Relaxed surfaces of Ge8Te7Se (R3m)

Miller indices refer to the conventional cell with roughly a = 8.4 Å, c = 22.1 Å. A slab's termination, or an adsorbate's site, needn't be the most stable one. Unless it was free, the lattice is the bulk crystal's, which may come from another functional.

A (01-15) slab (24 Ge, 3 Se and 21 Te atoms), relaxed in r2SCAN+D4 with the first 16 atoms held:
48
Lattice="8.2887 0 0 4.1444 14.0626 0 0 0 24.3107" pbc="T T F"
Te 2.074 4.032 10.904
Te 6.214 4.032 10.904
Te 4.144 11.068 10.903
Te 8.289 11.077 10.925
Ge 4.144 5.891 11.427
Ge 8.289 5.801 11.489
Ge 6.223 12.852 11.528
Ge 10.354 12.852 11.528
Te 4.144 0.982 12.789
Te 6.22 8.01 12.792
Te 10.358 8.01 12.792
Se 8.289 1.049 12.903
Ge 1.978 2.698 13.399
Ge 6.311 2.698 13.399
Ge 4.144 9.787 13.388
Ge 8.289 9.808 13.408
Te 4.144 3.133 7.254
Te 8.289 3.119 7.34
Te 6.197 10.089 7.27
Te 10.38 10.089 7.27
Ge 4.144 11.709 8.122
Ge 8.289 11.664 8.131
Ge 2.076 4.725 8.151
Ge 6.213 4.725 8.151
Te 2.069 0.055 8.989
Te 6.22 0.055 8.989
Te 8.289 7.097 8.998
Se 4.144 7.15 9.142
Ge 4.144 1.752 9.632
Ge 8.289 1.737 9.707
Ge 6.128 8.728 9.666
Ge 10.45 8.728 9.666
Te 4.144 4.989 14.534
Te 8.289 4.993 14.581
Te 6.203 12.043 14.57
Te 10.374 12.043 14.57
Ge 2.106 6.757 15.234
Ge 6.183 6.757 15.234
Ge 8.289 13.79 15.219
Ge 4.144 13.908 15.159
Se 8.289 9.075 16.213
Te 4.144 8.936 16.45
Te 2.07 1.945 16.477
Te 6.218 1.945 16.477
Ge 6.363 10.578 16.95
Ge 10.214 10.578 16.95
Ge 4.144 3.681 16.991
Ge 8.289 3.682 17.027

A (11-20) slab (24 Ge, 3 Se and 21 Te atoms), relaxed in r2SCAN+D4 with the first 24 atoms held:
48
Lattice="8.8049 0 0 1.0021 12.0509 0 0 0 26.6994" pbc="T T F"
Ge 7.28 9.054 11.183
Te 2.513 0.203 11.275
Te 6.916 0.204 11.281
Ge 6.847 3.013 11.271
Te 3.014 6.23 11.274
Te 7.416 6.229 11.28
Ge 2.946 9.039 11.284
Ge 2.376 3.029 11.372
Te 4.968 3.212 13.35
Se 0.674 3.287 13.35
Ge 0.514 5.904 13.35
Ge 4.875 6.007 13.35
Te 5.468 9.238 13.35
Te 1.084 9.254 13.35
Ge 1.002 12.041 13.35
Ge 5.364 12.025 13.35
Ge 2.376 3.029 15.327
Te 2.513 0.203 15.424
Te 6.916 0.204 15.419
Ge 6.847 3.013 15.429
Te 3.014 6.23 15.425
Te 7.416 6.229 15.42
Ge 2.946 9.039 15.415
Ge 7.28 9.054 15.516
Te 6.939 0.287 7.163
Te 7.391 6.341 7.185
Ge 7.186 2.979 7.462
Ge 7.624 9.038 7.525
Te 0.597 3.186 9.113
Te 1.114 9.209 9.082
Te 5.09 3.361 9.205
Ge 9.253 5.947 9.159
Se 5.737 9.446 9.206
Ge 5.96 11.993 9.244
Ge 9.78 11.967 9.172
Ge 5.413 6.085 9.284
Ge 5.413 6.085 17.415
Te 5.09 3.361 17.494
Ge 9.253 5.947 17.541
Se 5.737 9.446 17.494
Ge 5.96 11.993 17.455
Ge 9.78 11.967 17.527
Te 0.597 3.186 17.587
Te 1.114 9.209 17.618
Ge 7.186 2.979 19.237
Ge 7.624 9.038 19.174
Te 6.939 0.287 19.537
Te 7.391 6.341 19.514

A (01-15) slab (24 Ge, 3 Se and 21 Te atoms), relaxed in r2SCAN+D4 with the first 16 atoms held:
48
Lattice="8.2887 0 0 4.1444 14.0626 0 0 0 24.3173" pbc="T T F"
Te 2.075 1.903 10.906
Te 6.213 1.903 10.906
Te 4.144 8.938 10.903
Se 8.289 9.005 11.017
Ge 4.144 3.702 11.522
Ge 8.289 3.68 11.502
Ge 6.311 10.654 11.513
Ge 10.266 10.654 11.513
Te 2.07 5.881 12.791
Te 6.219 5.881 12.791
Te 4.144 12.926 12.811
Te 8.289 12.917 12.789
Ge 8.289 7.74 13.313
Ge 2.065 0.638 13.415
Ge 6.223 0.638 13.415
Ge 4.144 7.65 13.376
Te 4.144 0.984 7.255
Te 6.241 8.048 7.308
Te 10.336 8.048 7.308
Se 8.289 1.004 7.498
Ge 1.975 2.508 8.131
Ge 6.314 2.508 8.131
Ge 4.144 9.614 8.145
Ge 8.289 9.588 8.336
Te 4.144 4.959 9.021
Te 8.289 4.973 8.989
Te 6.221 11.992 8.997
Te 10.356 11.992 8.997
Ge 8.289 13.7 9.631
Ge 2.077 6.658 9.69
Ge 6.211 6.658 9.69
Ge 4.144 13.699 9.666
Te 8.289 2.886 14.546
Se 4.144 2.942 14.564
Te 6.206 9.923 14.608
Te 10.372 9.923 14.608
Ge 2.182 4.57 15.205
Ge 6.107 4.57 15.205
Ge 8.289 11.7 15.246
Ge 4.144 11.699 15.263
Te 8.289 6.823 16.365
Te 4.144 6.811 16.492
Te 6.246 13.974 16.457
Te 10.332 13.974 16.457
Ge 4.144 1.722 16.876
Ge 8.289 1.608 16.996
Ge 6.237 8.521 17.021
Ge 10.341 8.521 17.021

A (01-12) slab (16 Ge, 2 Se and 14 Te atoms), relaxed in r2SCAN+D4 with the first 16 atoms held:
32
Lattice="8.2887 0 0 0 8.8049 0 0 0 23.5021" pbc="T T F"
Ge 4.144 0.514 10.021
Ge 0 0.46 10.116
Ge 0 4.903 10.133
Ge 4.144 4.875 10.124
Te 2.069 3.014 10.347
Te 6.22 3.014 10.347
Te 2.074 7.416 10.346
Te 6.214 7.416 10.346
Ge 2.079 2.946 13.155
Ge 6.21 2.946 13.155
Ge 1.978 7.28 13.171
Ge 6.311 7.28 13.171
Te 0 1.067 13.355
Te 4.144 1.084 13.371
Te 4.144 5.468 13.355
Se 0 5.577 13.429
Te 0 0.822 7.311
Te 4.144 5.236 7.304
Te 0 5.225 7.389
Se 4.144 0.914 7.48
Ge 2.17 2.579 7.563
Ge 6.118 2.579 7.563
Ge 2.064 7.055 7.552
Ge 6.224 7.055 7.552
Ge 0 5.202 15.974
Ge 0 0.733 16.087
Ge 4.144 0.746 16.096
Te 2.048 3.356 16.089
Te 6.241 3.356 16.089
Ge 4.144 5.132 16.076
Te 2.078 7.735 16.123
Te 6.21 7.735 16.123

A (0001) slab (16 Ge, 2 Se and 14 Te atoms), relaxed in r2SCAN+D4 with the first 16 atoms held:
32
Lattice="8.2887 0 0 -4.1444 7.1782 0 0 0 26.8168" pbc="T T F"
Te 4.144 0.004 10.827
Te 2.075 3.587 10.827
Te 6.213 3.587 10.827
Te 0 0 10.85
Ge 2.065 1.192 12.296
Ge 6.223 1.192 12.296
Ge 0 4.785 12.267
Ge 4.144 4.793 12.296
Te 0 2.395 14.521
Te -2.07 5.981 14.521
Te 2.07 5.981 14.521
Se 4.144 2.393 14.653
Ge 0 0 15.948
Ge 4.144 0.109 15.942
Ge 2.167 3.535 15.942
Ge 6.122 3.535 15.942
Te 2.073 1.197 7.09
Te 6.215 1.197 7.09
Te 4.144 4.784 7.09
Se 0 4.785 7.291
Ge 4.144 2.393 8.484
Ge 0 2.468 8.498
Ge -2.007 5.944 8.498
Ge 2.007 5.944 8.498
Te 0 4.785 18.211
Te 2.074 1.197 18.294
Te 6.215 1.197 18.294
Te 4.144 4.784 18.294
Ge 0 2.431 19.723
Ge -2.039 5.963 19.723
Ge 2.039 5.963 19.723
Ge 4.144 2.393 19.761
